Relaxed structures from a DFT study of these cases:
- interstitial B in TaC (Fm-3m)
- a neutral C vacancy in TaC (Fm-3m)
- B trapped at a vacancy of C in TaC (Fm-3m)
- a neutral Ta vacancy in TaC (Fm-3m)
- B trapped at a vacancy of Ta in TaC (Fm-3m)
- B migration by the interstitial mechanism in TaC (Fm-3m)

They can include metastable forms, forms that only their symmetry keeps from distorting, and reference structures, such as a clean host or a free molecule. Many lattices were held, and may come from another functional. Learned potentials proposed many of the starting structures, and made any amorphous part.

A supercell (1 B, 64 C and 64 Ta atoms), relaxed in r2SCAN:
129
Lattice="0 8.9341 8.9341 8.9341 0 8.9341 8.9341 8.9341 0" pbc="T T T"
Ta 2.231 2.227 0.004
Ta 4.463 4.46 0.002
Ta 2.234 0.002 2.234
Ta 6.704 4.468 2.239
Ta 4.469 6.698 2.238
C 6.685 6.694 2.232
Ta 8.915 6.722 2.229
Ta 6.704 8.929 2.238
C 8.938 8.946 2.233
Ta 8.937 11.161 2.232
C 2.308 2.397 2.309
C 4.3 4.392 2.305
B 3.166 3.528 3.168
C 2.304 4.393 4.301
C 4.508 2.192 4.509
Ta 6.707 2.24 4.466
C 6.748 4.473 4.472
Ta 8.921 4.462 4.457
Ta 2.237 6.699 4.47
C 4.471 6.718 4.471
Ta 6.695 6.697 4.46
C 8.93 6.704 4.46
Ta 11.17 6.706 4.465
C 6.697 8.937 4.469
Ta 8.939 8.941 4.462
C 11.162 8.886 4.47
Ta 13.393 8.932 4.46
C 8.919 11.164 4.471
Ta 8.935 13.394 4.464
Ta 4.6 4.533 4.6
Ta 11.101 11.034 4.605
Ta 6.697 0.005 6.698
Ta 4.465 2.24 6.707
C 6.705 2.225 6.706
Ta 8.944 2.237 6.705
Ta 2.238 4.468 6.705
C 4.471 4.473 6.749
Ta 6.696 4.455 6.697
C 8.932 4.473 6.676
C 2.231 6.694 6.686
Ta 4.46 6.697 6.696
C 6.7 6.709 6.701
Ta 8.929 6.703 6.688
C 11.163 6.702 6.677
Ta 2.237 8.929 6.705
C 4.468 8.937 6.698
Ta 6.69 8.943 6.691
C 8.925 8.935 6.701
Ta 11.179 8.931 6.701
C 13.408 8.929 6.706
C 6.697 11.168 6.698
Ta 8.933 11.176 6.7
C 11.162 11.163 6.749
Ta 6.701 13.398 6.702
C 8.938 13.403 6.687
C 11.14 4.492 8.838
Ta 8.932 0.007 8.933
C 8.932 2.241 8.933
C 6.675 4.473 8.933
Ta 8.882 4.475 8.883
Ta 2.228 6.722 8.915
C 4.46 6.704 8.931
Ta 6.688 6.703 8.93
C 8.912 6.722 8.913
C 13.395 6.702 8.933
Ta 15.623 6.695 8.938
Ta 11.166 6.756 8.878
C 2.232 8.946 8.939
Ta 4.461 8.941 8.94
C 6.7 8.935 8.926
Ta 8.926 8.943 8.927
Ta 13.403 8.936 8.948
C 15.633 8.933 8.934
C 11.163 8.957 8.933
C 4.47 11.164 8.92
Ta 6.699 11.176 8.934
C 8.93 11.176 8.93
Ta 11.168 11.169 8.929
C 13.405 11.162 8.941
Ta 15.638 11.171 8.944
C 6.686 13.403 8.939
Ta 8.921 13.407 8.922
C 11.154 13.413 8.92
Ta 13.391 13.396 8.922
C 8.927 15.64 8.928
Ta 10.904 4.732 10.904
C 8.837 4.492 11.14
C 11.141 6.799 11.142
Ta 4.604 11.034 11.103
Ta 4.464 6.706 11.171
C 6.676 6.702 11.164
Ta 8.878 6.756 11.167
C 4.469 8.887 11.163
Ta 6.7 8.932 11.18
Ta 11.173 8.93 11.174
C 13.405 8.936 11.165
C 8.932 8.957 11.164
C 6.748 11.163 11.163
Ta 8.928 11.169 11.169
C 11.166 11.181 11.167
Ta 13.39 11.178 11.175
C 15.634 11.163 11.166
C 8.92 13.413 11.155
Ta 11.154 13.411 11.155
C 13.387 13.405 11.166
Ta 15.637 13.396 11.179
C 11.155 15.648 11.156
C 8.932 6.701 13.395
C 6.705 8.929 13.409
Ta 8.948 8.936 13.403
C 11.164 8.936 13.406
Ta 13.386 8.919 13.386
C 8.94 11.162 13.405
Ta 11.173 11.178 13.391
C 13.41 11.159 13.41
Ta 15.646 11.183 13.39
C 11.166 13.405 13.388
Ta 13.398 13.396 13.399
C 15.635 13.402 13.406
C 13.403 15.631 13.404
Ta 15.633 15.62 13.401
Ta 8.937 6.695 15.624
C 8.934 8.933 15.634
C 11.165 11.163 15.635
Ta 13.389 11.183 15.646
Ta 11.179 13.396 15.637
C 13.405 13.402 15.635
Ta 13.401 15.62 15.634
C 15.636 15.635 15.637

A supercell (1 B, 64 C and 64 Ta atoms), relaxed in r2SCAN:
129
Lattice="0 8.9341 8.9341 8.9341 0 8.9341 8.9341 8.9341 0" pbc="T T T"
Ta 0.001 0.002 0.001
Ta 2.235 2.236 0.009
Ta 4.455 4.455 0.007
Ta 6.694 6.694 0.009
Ta 2.235 0.01 2.234
Ta 0.009 2.235 2.234
Ta 6.696 4.466 2.243
Ta 4.465 6.697 2.243
C 6.696 6.696 2.232
Ta 8.93 6.707 2.234
Ta 6.706 8.93 2.234
C 8.938 8.938 2.234
C 2.333 2.334 2.333
C 4.371 4.371 2.323
B 3.343 3.343 3.344
C 4.37 2.324 4.37
C 2.323 4.37 4.37
Ta 4.455 0.008 4.455
Ta 6.697 2.243 4.465
Ta 0.007 4.455 4.455
C 6.759 4.479 4.478
Ta 2.243 6.697 4.465
Ta 6.707 6.708 4.46
C 8.94 6.695 4.469
C 4.478 6.76 4.478
C 6.694 8.94 4.468
Ta 8.929 8.929 4.464
C 11.157 8.875 4.475
C 8.875 11.157 4.475
Ta 4.631 4.631 4.63
Ta 11 11 4.639
Ta 6.693 0.009 6.693
Ta 4.465 2.244 6.696
C 6.696 2.233 6.695
Ta 8.929 2.235 6.706
Ta 2.243 4.466 6.696
Ta 6.707 4.461 6.707
C 8.94 4.469 6.694
Ta 0.009 6.694 6.693
C 2.232 6.696 6.695
Ta 4.461 6.707 6.707
C 6.71 6.711 6.71
Ta 8.938 6.697 6.696
C 11.167 6.695 6.694
Ta 2.235 8.93 6.706
C 4.469 8.941 6.694
Ta 6.696 8.939 6.696
C 8.925 8.926 6.71
Ta 11.175 8.92 6.713
C 13.402 8.939 6.696
C 6.694 11.168 6.694
Ta 8.919 11.175 6.713
C 8.938 13.403 6.696
C 4.478 4.479 6.759
C 11.158 11.158 6.761
Ta 6.707 2.235 8.929
C 8.938 2.235 8.938
C 6.694 4.469 8.94
Ta 8.929 4.465 8.929
C 11.157 4.476 8.875
Ta 2.234 6.707 8.929
C 4.469 6.695 8.94
Ta 6.697 6.697 8.938
C 8.925 6.71 8.925
Ta 11.175 6.713 8.919
C 13.402 6.697 8.938
C 2.234 8.938 8.937
Ta 4.465 8.929 8.928
C 6.71 8.926 8.925
Ta 8.933 8.934 8.933
C 11.168 8.94 8.94
Ta 13.405 8.938 8.937
C 15.635 8.931 8.931
C 4.476 11.157 8.875
Ta 6.713 11.175 8.919
C 8.94 11.168 8.94
Ta 11.174 11.175 8.927
C 13.408 11.161 8.931
C 6.697 13.403 8.938
Ta 8.938 13.405 8.937
C 11.16 13.409 8.931
Ta 13.387 13.388 8.918
C 8.931 15.635 8.931
Ta 11.001 4.639 11
Ta 4.638 11.001 11
C 8.875 4.476 11.156
C 6.695 6.695 11.167
Ta 8.919 6.713 11.175
C 11.157 6.762 11.157
C 4.476 8.876 11.157
Ta 6.713 8.92 11.175
C 8.94 8.941 11.167
Ta 11.175 8.928 11.174
C 13.408 8.931 11.16
C 6.761 11.158 11.157
Ta 8.927 11.175 11.174
C 11.168 11.168 11.168
Ta 13.393 11.171 11.171
C 15.639 11.162 11.161
C 8.931 13.409 11.16
Ta 11.171 13.394 11.171
C 13.402 13.402 11.167
Ta 15.643 13.396 11.181
C 11.161 15.639 11.161
Ta 13.395 15.644 11.181
C 8.938 6.697 13.402
C 6.697 8.939 13.402
Ta 8.938 8.938 13.404
C 11.16 8.931 13.408
Ta 13.387 8.919 13.387
C 8.931 11.16 13.408
Ta 11.17 11.171 13.393
C 13.402 11.168 13.402
Ta 15.644 11.181 13.395
Ta 8.918 13.387 13.386
C 11.167 13.402 13.402
Ta 13.402 13.402 13.401
C 15.64 13.408 13.407
Ta 11.181 15.644 13.395
C 13.407 15.64 13.407
Ta 15.633 15.633 13.401
C 8.931 8.931 15.635
C 11.161 11.162 15.639
Ta 13.395 11.182 15.643
Ta 11.181 13.395 15.643
C 13.407 13.408 15.639
Ta 15.632 13.402 15.632
Ta 13.402 15.633 15.632
C 15.638 15.639 15.638

A supercell (63 C and 64 Ta atoms), relaxed in r2SCAN:
127
Lattice="0 8.9341 8.9341 8.9341 0 8.9341 8.9341 8.9341 0" pbc="T T T"
Ta 0.016 0.017 0.017
Ta 4.447 4.447 0.021
C 4.463 4.463 2.237
Ta 6.687 4.47 2.232
Ta 4.47 6.688 2.231
C 6.7 6.7 2.233
Ta 8.93 6.713 2.235
Ta 6.713 8.93 2.235
C 8.937 8.937 2.23
Ta 4.447 0.021 4.447
Ta 0.02 4.447 4.447
Ta 8.953 8.953 4.446
C 4.463 2.237 4.463
Ta 6.687 2.231 4.47
Ta 4.449 4.449 4.45
C 2.237 4.463 4.463
C 6.7 4.469 4.469
Ta 2.231 6.688 4.47
C 4.469 6.7 4.469
Ta 6.703 6.703 4.479
C 8.931 6.702 4.471
Ta 11.164 6.714 4.471
C 6.702 8.931 4.471
C 11.167 8.938 4.463
Ta 6.714 11.164 4.471
C 8.938 11.167 4.463
Ta 11.167 11.168 4.554
Ta 4.47 2.231 6.688
C 6.7 2.233 6.7
Ta 8.93 2.235 6.713
Ta 2.231 4.47 6.688
C 4.469 4.469 6.7
Ta 6.703 4.479 6.703
C 8.931 4.471 6.703
Ta 11.164 4.471 6.714
C 2.233 6.7 6.7
Ta 4.479 6.703 6.704
C 6.701 6.702 6.702
Ta 8.921 6.697 6.697
C 11.167 6.7 6.7
Ta 2.235 8.93 6.713
C 4.471 8.931 6.702
Ta 6.696 8.921 6.697
C 8.932 8.932 6.699
Ta 11.17 8.93 6.687
C 13.403 8.93 6.698
Ta 4.471 11.165 6.714
C 6.7 11.167 6.7
Ta 8.929 11.17 6.687
C 11.168 11.168 6.696
C 8.93 13.404 6.698
Ta 6.713 2.235 8.93
C 8.937 2.229 8.938
C 6.702 4.471 8.931
C 11.167 4.463 8.938
Ta 2.235 6.713 8.93
C 4.47 6.702 8.931
Ta 6.696 6.696 8.922
C 8.931 6.699 8.932
Ta 11.17 6.687 8.93
C 13.403 6.698 8.93
C 2.229 8.938 8.938
C 6.699 8.932 8.932
Ta 8.949 8.95 8.95
C 11.167 8.926 8.927
Ta 13.388 8.946 8.946
C 15.635 8.932 8.932
C 4.463 11.167 8.938
Ta 6.687 11.17 8.93
C 8.926 11.167 8.927
Ta 11.164 11.164 8.918
C 13.406 11.167 8.928
C 6.698 13.404 8.93
Ta 8.946 13.388 8.946
C 11.167 13.406 8.928
Ta 13.388 13.389 8.947
C 8.932 15.635 8.932
Ta 8.953 4.446 8.953
Ta 4.446 8.953 8.954
Ta 6.713 4.471 11.165
C 8.938 4.463 11.167
Ta 11.167 4.553 11.168
Ta 4.471 6.714 11.164
C 6.7 6.7 11.168
Ta 8.929 6.687 11.171
C 11.167 6.696 11.168
C 4.463 8.938 11.167
Ta 6.687 8.93 11.17
C 8.926 8.926 11.167
Ta 11.164 8.917 11.164
C 13.406 8.928 11.168
Ta 4.553 11.168 11.168
C 6.696 11.168 11.168
Ta 8.917 11.164 11.164
C 11.167 11.167 11.167
Ta 13.417 11.17 11.171
C 15.638 11.167 11.167
Ta 17.78 11.167 11.167
C 8.928 13.406 11.167
Ta 11.17 13.417 11.171
C 13.408 13.408 11.168
C 11.167 15.638 11.167
Ta 11.166 17.782 11.167
C 8.93 6.698 13.404
C 6.698 8.93 13.404
Ta 8.946 8.946 13.388
C 11.167 8.928 13.407
Ta 13.388 8.947 13.389
C 8.928 11.167 13.407
Ta 11.17 11.17 13.417
C 13.408 11.167 13.408
Ta 8.947 13.389 13.389
C 11.167 13.408 13.408
Ta 13.385 13.385 13.386
C 15.635 13.403 13.403
C 13.403 15.635 13.403
Ta 15.638 15.638 13.413
C 8.932 8.932 15.635
C 11.167 11.167 15.639
C 13.403 13.403 15.635
Ta 15.638 13.413 15.638
Ta 13.413 15.638 15.638
C 15.633 15.633 15.633
Ta 17.855 15.631 15.631
Ta 15.631 17.855 15.631
Ta 11.167 11.167 17.781
Ta 15.631 15.631 17.856

A supercell (1 B, 63 C and 64 Ta atoms), relaxed in r2SCAN:
128
Lattice="0 8.9341 8.9341 8.9341 0 8.9341 8.9341 8.9341 0" pbc="T T T"
Ta 6.698 6.698 0.002
B 2.233 2.233 2.233
C 4.47 4.47 2.233
Ta 6.698 4.47 2.231
Ta 4.471 6.699 2.23
C 6.7 6.7 2.233
Ta 8.93 6.701 2.237
Ta 6.702 8.931 2.236
C 8.93 8.93 2.233
C 4.471 2.233 4.471
Ta 6.698 2.23 4.47
C 2.233 4.47 4.471
Ta 4.471 4.471 4.471
C 6.7 4.466 4.466
Ta 8.929 4.47 4.47
Ta 2.23 6.699 4.47
C 4.466 6.7 4.466
Ta 6.702 6.702 4.465
C 8.933 6.7 4.467
Ta 11.165 6.696 4.472
Ta 4.469 8.929 4.47
C 6.7 8.933 4.467
Ta 8.929 8.928 4.473
C 11.167 8.93 4.471
Ta 6.696 11.164 4.472
C 8.93 11.167 4.471
Ta 11.168 11.168 4.472
Ta 6.697 0.002 6.699
Ta 4.471 2.23 6.699
C 6.7 2.233 6.7
Ta 8.93 2.236 6.702
Ta 2.23 4.47 6.699
C 4.466 4.466 6.7
Ta 6.702 4.465 6.702
C 8.933 4.466 6.7
Ta 11.164 4.471 6.697
Ta 0.002 6.698 6.698
C 2.233 6.7 6.701
Ta 4.464 6.702 6.702
C 6.7 6.7 6.701
Ta 8.937 6.698 6.698
C 11.167 6.7 6.7
Ta 13.398 6.703 6.704
Ta 2.236 8.93 6.702
C 4.466 8.933 6.7
Ta 6.697 8.936 6.699
C 8.934 8.934 6.7
Ta 11.17 8.928 6.704
C 13.401 8.934 6.701
Ta 4.472 11.165 6.696
C 6.7 11.167 6.7
Ta 8.928 11.169 6.705
C 11.167 11.167 6.709
Ta 6.704 13.398 6.703
C 8.934 13.401 6.701
Ta 6.701 2.236 8.931
C 8.93 2.233 8.93
Ta 4.469 4.469 8.93
C 6.7 4.466 8.934
Ta 8.928 4.473 8.929
C 11.167 4.47 8.931
Ta 2.236 6.702 8.931
C 4.466 6.7 8.934
Ta 6.697 6.697 8.936
C 8.934 6.7 8.934
Ta 11.17 6.704 8.929
C 13.401 6.7 8.934
C 2.233 8.929 8.93
Ta 4.473 8.928 8.928
C 6.7 8.934 8.934
Ta 8.928 8.928 8.929
C 11.167 8.933 8.934
Ta 13.405 8.931 8.931
C 15.635 8.935 8.935
C 4.47 11.167 8.93
Ta 6.704 11.17 8.929
C 8.933 11.167 8.934
Ta 11.164 11.163 8.947
C 13.401 11.167 8.934
C 6.7 13.401 8.934
Ta 8.931 13.405 8.931
C 11.167 13.401 8.934
C 8.934 15.635 8.935
Ta 6.696 4.471 11.165
C 8.93 4.47 11.168
Ta 11.169 4.472 11.168
Ta 4.472 6.696 11.165
C 6.7 6.7 11.168
Ta 8.928 6.704 11.17
C 11.167 6.708 11.168
C 4.47 8.93 11.168
Ta 6.705 8.928 11.169
C 8.933 8.933 11.168
Ta 11.162 8.947 11.164
C 13.401 8.933 11.168
Ta 4.472 11.168 11.169
C 6.709 11.167 11.168
Ta 8.947 11.163 11.163
C 11.167 11.167 11.168
Ta 13.387 11.171 11.172
C 15.626 11.167 11.167
Ta 17.862 11.166 11.166
C 8.933 13.401 11.168
Ta 11.171 13.388 11.171
C 13.401 13.401 11.168
C 11.167 15.626 11.168
Ta 11.165 17.862 11.167
Ta 6.703 6.703 13.399
C 8.934 6.7 13.401
C 6.7 8.934 13.401
Ta 8.931 8.93 13.405
C 11.167 8.933 13.402
C 8.933 11.167 13.402
Ta 11.171 11.171 13.388
C 13.401 11.167 13.401
C 11.167 13.401 13.401
Ta 13.406 13.405 13.406
C 15.634 13.4 13.401
Ta 17.861 13.406 13.407
C 13.4 15.634 13.401
Ta 13.406 17.861 13.407
C 8.934 8.934 15.635
C 11.167 11.167 15.626
C 13.4 13.4 15.635
C 15.634 15.634 15.634
Ta 11.166 11.166 17.863
Ta 13.406 13.406 17.862
Ta 17.863 17.863 17.864

A supercell (64 C and 63 Ta atoms), relaxed in r2SCAN:
127
Lattice="0 8.9341 8.9341 8.9341 0 8.9341 8.9341 8.9341 0" pbc="T T T"
Ta 2.178 2.179 0.007
Ta 4.466 4.466 -0.001
Ta 2.177 0.006 2.178
Ta 0.005 2.178 2.177
C 2.23 2.231 2.231
Ta 4.462 2.234 2.236
Ta 2.234 4.464 2.234
C 4.467 4.468 2.23
Ta 6.699 4.468 2.233
Ta 4.468 6.7 2.232
C 6.7 6.701 2.232
Ta 8.933 6.758 2.177
Ta 6.758 8.934 2.177
C 8.934 8.935 2.282
Ta 2.234 2.235 4.462
C 4.467 2.23 4.468
Ta 6.698 2.233 4.469
Ta -0.002 4.466 4.466
C 2.229 4.468 4.468
Ta 4.466 4.467 4.467
C 6.704 4.467 4.466
Ta 8.932 4.466 4.466
Ta 2.231 6.699 4.469
C 4.466 6.704 4.466
Ta 6.701 6.701 4.47
C 8.934 6.703 4.457
Ta 11.165 6.699 4.468
C 6.702 8.935 4.457
Ta 8.932 8.932 4.525
C 11.165 8.933 4.46
Ta 13.399 8.933 4.466
Ta 6.698 11.167 4.468
C 8.932 11.166 4.461
Ta 4.467 2.235 6.699
C 6.7 2.232 6.7
Ta 2.234 4.467 6.7
C 4.466 4.467 6.704
Ta 6.699 4.473 6.701
C 8.934 4.457 6.703
C 2.232 6.701 6.7
Ta 4.471 6.699 6.702
C 6.697 6.698 6.697
Ta 8.931 6.705 6.703
C 11.171 6.697 6.697
Ta 13.402 6.699 6.701
C 4.456 8.935 6.702
Ta 6.704 8.931 6.703
C 8.933 8.934 6.717
Ta 11.16 8.934 6.706
C 13.406 8.935 6.702
C 6.697 11.172 6.698
Ta 8.932 11.161 6.707
C 11.169 11.17 6.696
C 8.934 13.407 6.702
Ta 8.933 2.176 6.759
Ta 2.175 8.933 6.758
Ta 6.757 2.176 8.933
C 8.935 2.282 8.934
Ta 4.465 4.466 8.933
C 6.702 4.457 8.935
Ta 8.932 4.526 8.932
C 11.165 4.461 8.933
C 4.456 6.703 8.935
Ta 6.702 6.704 8.933
C 8.933 6.716 8.934
Ta 11.162 6.707 8.931
C 13.406 6.703 8.935
Ta 2.177 6.758 8.932
C 2.281 8.935 8.935
Ta 4.525 8.932 8.932
C 6.716 8.934 8.934
Ta 8.932 8.933 8.934
C 11.15 8.934 8.934
Ta 13.342 8.937 8.937
C 15.585 8.933 8.932
C 4.46 11.165 8.933
Ta 6.706 11.162 8.932
C 8.933 11.151 8.934
Ta 11.162 11.162 8.938
C 13.41 11.165 8.932
Ta 8.936 13.344 8.937
C 6.702 13.407 8.935
C 11.164 13.411 8.933
C 8.932 15.586 8.933
Ta 6.699 4.467 11.166
C 8.932 4.461 11.165
Ta 4.467 6.7 11.166
C 6.697 6.698 11.172
Ta 8.931 6.706 11.163
C 11.169 6.696 11.17
C 4.46 8.933 11.165
Ta 6.706 8.934 11.163
C 8.933 8.934 11.151
Ta 11.162 8.937 11.163
C 13.41 8.933 11.165
C 6.695 11.17 11.17
Ta 8.938 11.163 11.162
C 11.169 11.17 11.17
Ta 13.393 11.168 11.169
C 15.635 11.167 11.167
C 8.932 13.411 11.165
Ta 11.167 13.395 11.168
C 13.401 13.401 11.163
C 11.167 15.635 11.167
Ta 8.936 8.937 13.342
Ta 6.701 6.7 13.402
C 8.934 6.702 13.407
C 6.701 8.935 13.407
C 11.165 8.933 13.411
Ta 13.399 8.934 13.4
C 8.932 11.165 13.41
Ta 11.168 11.169 13.394
C 13.4 11.163 13.401
C 11.163 13.401 13.401
Ta 13.401 13.401 13.402
C 15.637 13.4 13.4
C 13.399 15.638 13.4
C 8.932 8.932 15.586
C 11.166 11.167 15.635
Ta 13.4 11.168 15.632
Ta 11.167 13.4 15.633
C 13.399 13.4 15.638
Ta 15.633 13.404 15.635
C 15.636 15.637 15.636
Ta 17.862 15.69 15.689
Ta 15.69 17.862 15.689
Ta 15.688 15.69 17.863

A supercell (1 B, 64 C and 63 Ta atoms), relaxed in r2SCAN:
128
Lattice="0 8.9341 8.9341 8.9341 0 8.9341 8.9341 8.9341 0" pbc="T T T"
C 8.896 8.97 2.025
C 2.231 2.233 2.234
Ta 2.225 4.457 2.233
C 4.467 4.465 2.232
C 6.7 6.699 2.233
Ta 6.634 8.924 2.302
C 8.935 6.708 4.449
Ta 8.935 8.929 4.449
C 11.159 8.933 4.446
Ta 2.225 2.232 4.458
C 4.467 2.231 4.466
C 2.233 4.466 4.467
Ta 4.469 4.46 4.461
C 6.702 4.464 4.465
Ta 8.933 4.477 4.477
Ta 2.237 6.695 4.467
C 4.467 6.7 4.468
Ta 6.7 6.707 4.459
C 6.696 8.934 4.479
Ta 13.384 8.938 4.484
Ta 6.702 11.164 4.479
C 8.934 11.17 4.477
C 6.7 2.232 6.7
C 8.935 4.449 6.708
Ta 2.237 4.466 6.695
C 4.467 4.467 6.701
Ta 6.7 4.458 6.708
C 2.238 6.694 6.695
Ta 4.487 6.694 6.695
C 6.7 6.692 6.692
Ta 8.922 6.7 6.7
C 11.175 6.69 6.691
C 4.465 8.932 6.705
Ta 6.727 8.935 6.667
C 8.943 8.924 6.678
Ta 11.158 8.929 6.708
C 13.42 8.933 6.708
Ta 8.95 11.141 6.67
C 6.697 11.17 6.702
C 11.173 11.168 6.693
Ta 13.394 11.165 6.71
Ta 6.7 13.404 6.714
C 8.936 13.399 6.704
Ta 2.174 8.923 6.758
Ta 6.634 2.301 8.925
Ta 8.935 4.449 8.931
C 11.159 4.445 8.934
C 6.696 4.478 8.935
Ta 13.384 4.483 8.939
C 4.465 6.704 8.933
Ta 6.727 6.666 8.936
C 8.943 6.678 8.925
Ta 11.158 6.707 8.93
C 13.42 6.707 8.934
Ta 2.174 6.757 8.924
C 2.294 8.93 8.931
Ta 4.541 8.919 8.92
C 6.729 8.925 8.926
Ta 8.924 8.944 8.945
C 11.189 8.924 8.925
Ta 13.413 8.932 8.933
Ta 2.246 11.098 8.933
C 8.943 11.139 8.926
Ta 11.204 11.143 8.933
C 4.466 11.163 8.934
Ta 6.685 11.18 8.932
C 13.39 11.17 8.935
Ta 8.946 13.324 8.93
C 6.705 13.4 8.935
C 11.164 13.4 8.931
Ta 13.389 13.413 8.94
Ta 6.765 15.62 8.932
C 8.937 15.572 8.929
C 8.895 2.023 8.971
C 15.842 8.973 8.974
B 17.254 9.542 9.543
Ta 8.95 6.669 11.143
Ta 2.246 8.932 11.099
C 8.943 8.925 11.14
Ta 11.204 8.932 11.144
Ta 8.95 15.622 11.105
Ta 6.702 4.478 11.165
C 8.934 4.476 11.171
C 6.697 6.701 11.171
C 11.173 6.692 11.169
Ta 13.394 6.71 11.166
C 4.466 8.933 11.164
Ta 6.685 8.931 11.18
C 13.39 8.934 11.171
Ta 4.487 11.151 11.152
C 6.698 11.167 11.168
Ta 8.912 11.179 11.18
C 11.167 11.168 11.169
Ta 13.412 11.164 11.165
C 15.61 11.193 11.194
Ta 17.849 11.232 11.233
Ta 6.716 13.403 11.156
C 8.932 13.401 11.163
Ta 11.153 13.402 11.169
C 13.395 13.407 11.171
C 11.165 15.636 11.159
Ta 13.382 15.647 11.169
Ta 8.946 8.929 13.326
Ta 6.7 6.713 13.404
C 8.936 6.703 13.4
C 6.705 8.934 13.401
C 11.164 8.93 13.401
Ta 13.389 8.939 13.414
Ta 6.716 11.155 13.404
C 8.932 11.162 13.402
Ta 11.153 11.168 13.403
C 13.395 11.169 13.408
C 11.163 13.401 13.402
Ta 13.397 13.401 13.403
C 15.63 13.406 13.407
Ta 17.862 13.416 13.416
Ta 11.167 15.636 13.394
C 13.4 15.638 13.401
Ta 6.765 8.931 15.621
C 8.937 8.928 15.573
Ta 8.95 11.105 15.623
C 11.164 11.158 15.637
Ta 13.382 11.168 15.648
Ta 11.167 13.393 15.637
C 13.4 13.4 15.639
Ta 13.419 15.633 15.634
C 15.643 15.638 15.639
Ta 17.862 15.695 15.695
